Relaxed structures from a DFT study of these cases:
- solid In(iPr-guan)3; molecular crystal, 2 formula units per primitive cell
- gaseous In(iPr-guan)3; 2 formula units per primitive cell

They can include metastable forms, forms that only their symmetry keeps from distorting, and reference structures, such as a clean host or a free molecule. Many lattices were held, and may come from another functional.

The crystal (InC27H60N9), relaxed in rev-vdW-DF2 with the lattice free:
{"group": "P-1", "cell": {"a": 10.466, "b": 11.025, "c": 16.064, "alpha": 91.14, "beta": 96.24, "gamma": 115.37}, "sites": [["C", "2i", 0.0025, 0.6306, 0.2033], ["C", "2i", 0.0247, 0.3222, 0.6514], ["C", "2i", 0.0408, 0.0623, 0.7107], ["C", "2i", 0.0511, 0.9705, 0.6419], ["C", "2i", 0.0997, 0.0383, 0.7973], ["C", "2i", 0.0999, 0.381, 0.0781], ["C", "2i", 0.1334, 0.9494, 0.0396], ["C", "2i", 0.1416, 0.8592, 0.2697], ["C", "2i", 0.1444, 0.4039, 0.3097], ["C", "2i", 0.1897, 0.7156, 0.5894], ["C", "2i", 0.2428, 0.0956, 0.037], ["C", "2i", 0.2452, 0.2666, 0.1389], ["C", "2i", 0.2635, 0.4202, 0.2571], ["C", "2i", 0.2827, 0.7981, 0.8168], ["C", "2i", 0.2935, 0.5893, 0.5173], ["C", "2i", 0.3044, 0.3937, 0.0116], ["C", "2i", 0.3249, 0.7018, 0.7693], ["C", "2i", 0.3265, 0.0207, 0.477], ["C", "2i", 0.3268, 0.2452, 0.5085], ["C", "2i", 0.3434, 0.8148, 0.24], ["C", "2i", 0.3687, 0.6186, 0.8317], ["C", "2i", 0.3746, 0.099, 0.0021], ["C", "2i", 0.3751, 0.7929, 0.1514], ["C", "2i", 0.4085, 0.1733, 0.4731], ["C", "2i", 0.4091, 0.4922, 0.3112], ["C", "2i", 0.4377, 0.751, 0.6392], ["C", "2i", 0.4832, 0.8793, 0.2999], ["H", "2i", 0.0044, 0.4695, 0.7828], ["H", "2i", 0.0094, 0.4081, 0.6256], ["H", "2i", 0.014, 0.7597, 0.3984], ["H", "2i", 0.016, 0.9929, 0.5792], ["H", "2i", 0.0173, 0.1353, 0.3487], ["H", "2i", 0.029, 0.3466, 0.0175], ["H", "2i", 0.0341, 0.9353, 0.8141], ["H", "2i", 0.0347, 0.9448, 0.06], ["H", "2i", 0.0364, 0.3337, 0.1285], ["H", "2i", 0.0383, 0.3454, 0.2738], ["H", "2i", 0.0736, 0.6706, 0.1551], ["H", "2i", 0.0931, 0.6268, 0.6019], ["H", "2i", 0.099, 0.1102, 0.8456], ["H", "2i", 0.1056, 0.3824, 0.8229], ["H", "2i", 0.107, 0.896, 0.9768], ["H", "2i", 0.1095, 0.1674, 0.6988], ["H", "2i", 0.1388, 0.4916, 0.0872], ["H", "2i", 0.1412, 0.3566, 0.6688], ["H", "2i", 0.1525, 0.503, 0.3311], ["H", "2i", 0.1526, 0.3502, 0.3658], ["H", "2i", 0.1616, 0.9834, 0.6431], ["H", "2i", 0.1637, 0.7512, 0.5287], ["H", "2i", 0.1767, 0.8977, 0.0844], ["H", "2i", 0.1933, 0.1446, 0.9936], ["H", "2i", 0.1973, 0.494, 0.5207], ["H", "2i", 0.1991, 0.7434, 0.8564], ["H", "2i", 0.2107, 0.0522, 0.7977], ["H", "2i", 0.2154, 0.7957, 0.6386], ["H", "2i", 0.2217, 0.9836, 0.4383], ["H", "2i", 0.2235, 0.2156, 0.469], ["H", "2i", 0.2311, 0.6312, 0.7262], ["H", "2i", 0.2432, 0.8546, 0.7738], ["H", "2i", 0.2458, 0.3532, 0.9481], ["H", "2i", 0.2615, 0.4855, 0.2061], ["H", "2i", 0.2764, 0.7156, 0.2622], ["H", "2i", 0.2772, 0.7453, 0.1062], ["H", "2i", 0.2802, 0.6269, 0.455], ["H", "2i", 0.2885, 0.5753, 0.8751], ["H", "2i", 0.3057, 0.2186, 0.5731], ["H", "2i", 0.3109, 0.9956, 0.5423], ["H", "2i", 0.3443, 0.0448, 0.9394], ["H", "2i", 0.3459, 0.5048, 0.0139], ["H", "2i", 0.3762, 0.8716, 0.8583], ["H", "2i", 0.3797, 0.5355, 0.799], ["H", "2i", 0.3855, 0.9683, 0.453], ["H", "2i", 0.3861, 0.5665, 0.5215], ["H", "2i", 0.3868, 0.3553, 0.5096], ["H", "2i", 0.3957, 0.3689, 0.0206], ["H", "2i", 0.4202, 0.5871, 0.342], ["H", "2i", 0.4207, 0.4269, 0.3596], ["H", "2i", 0.4256, 0.0496, 0.0437], ["H", "2i", 0.4321, 0.7287, 0.1516], ["H", "2i", 0.443, 0.8902, 0.1283], ["H", "2i", 0.453, 0.0169, 0.716], ["H", "2i", 0.4539, 0.179, 0.7039], ["H", "2i", 0.4547, 0.2025, 0.9965], ["H", "2i", 0.4618, 0.8837, 0.3652], ["H", "2i", 0.4719, 0.6836, 0.8684], ["H", "2i", 0.4882, 0.7947, 0.4868], ["H", "2i", 0.4966, 0.5164, 0.2726], ["In", "2i", 0.3136, 0.1234, 0.2567], ["N", "2i", 0.0561, 0.7224, 0.2783], ["N", "2i", 0.1071, 0.9582, 0.2915], ["N", "2i", 0.2153, 0.3418, 0.0774], ["N", "2i", 0.2421, 0.2888, 0.221], ["N", "2i", 0.2672, 0.8992, 0.2402], ["N", "2i", 0.281, 0.167, 0.1201], ["N", "2i", 0.3103, 0.6844, 0.5858], ["N", "2i", 0.4335, 0.2082, 0.3871], ["N", "2i", 0.4415, 0.778, 0.7214]]}

A free molecule (27 C, 60 H, 1 In and 9 N atoms), relaxed in rev-vdW-DF2:
97
pbc="F F F"
H -2.168 -3.521 -2.21
H -3.931 -3.699 -1.994
H -2.818 -4.849 -1.198
H -3.749 -2.39 1.489
H -3.888 -4.113 1.042
H -4.94 -2.902 0.254
H 3.531 -2.004 2.345
H 3.595 -1.798 4.118
H 4.751 -0.916 3.079
H 2.073 1.595 3.892
H 3.81 1.258 4.125
H 2.597 0.38 5.099
H 2.041 2.514 -3.391
H 0.978 3.191 -4.664
H 1.724 4.27 -3.451
H -0.567 5.096 -2.569
H -1.727 3.806 -2.126
H -1.31 4.082 -3.839
H 0.23 -3.512 1.782
H 1.604 -2.826 0.875
H 1.337 -4.601 0.904
H 0.165 -3.745 -2.547
H 1.207 -4.828 -1.58
H 1.611 -3.098 -1.736
H -4.466 1.475 -1.285
H -3.272 0.473 -2.153
H -2.71 1.721 -1.01
H -4.027 -0.113 2.076
H -4.991 1.047 1.119
H -3.296 1.415 1.531
H 3.291 -1.511 -1.447
H 3.908 -2.296 0.027
H 4.981 -1.248 -0.944
H 3.395 2.009 -0.014
H 2.849 1.077 -1.433
H 4.599 1.217 -1.065
H -0.25 2.029 4.045
H -1.397 0.987 4.933
H -1.695 1.394 3.223
H -0.514 -2.219 3.221
H -1.801 -1.153 2.599
H -1.636 -1.434 4.363
H 1.971 3.351 0.667
H 1.05 4.427 1.753
H 0.877 2.645 1.886
H -2.301 3.901 0.169
H -1.385 4.841 1.382
H -1.696 3.104 1.641
H 2.505 0.224 -3.77
H 1.585 -0.799 -4.91
H 1.785 -1.305 -3.212
H -1.81 -0.102 -3.504
H -0.819 -1.464 -2.918
H -0.884 -1.085 -4.67
H -0.848 -4.239 -0.29
H -4.238 -0.841 -0.33
H 4.195 -0.024 1.085
H 0.622 -0.327 4.275
H 0.08 4.295 -0.565
H 0.189 1.137 -4.177
C -1.911 -1.91 -0.233
C 1.81 -0.132 2.015
C 0.101 2.042 -1.782
N -2.896 -2.893 -0.353
N 2.742 -0.2 3.052
N 0.153 3.093 -2.7
N -0.617 -2.154 -0.481
N -2.193 -0.652 0.139
N 2.143 -0.348 0.734
N 0.518 0.154 2.227
N -0.27 2.219 -0.506
N 0.419 0.782 -2.113
C -2.95 -3.788 -1.488
C -3.921 -3.076 0.652
C 3.706 -1.276 3.147
C 2.802 0.801 4.096
C 1.273 3.27 -3.599
C -0.909 4.07 -2.807
C 0.838 -3.618 0.872
C 0.78 -3.814 -1.636
C -3.491 0.968 -1.195
C -3.988 0.608 1.245
C 3.95 -1.375 -0.576
C 3.594 1.116 -0.623
C -0.912 1.154 3.958
C -1.082 -1.299 3.42
C 1.009 3.483 1.184
C -1.46 3.863 0.879
C 1.63 -0.436 -3.871
C -0.869 -0.65 -3.657
C -0.037 -3.493 -0.381
C -3.513 -0.054 -0.051
C 3.503 -0.154 0.233
C -0.14 -0.092 3.51
C -0.147 3.507 0.176
C 0.335 0.286 -3.486
In 0 0 0
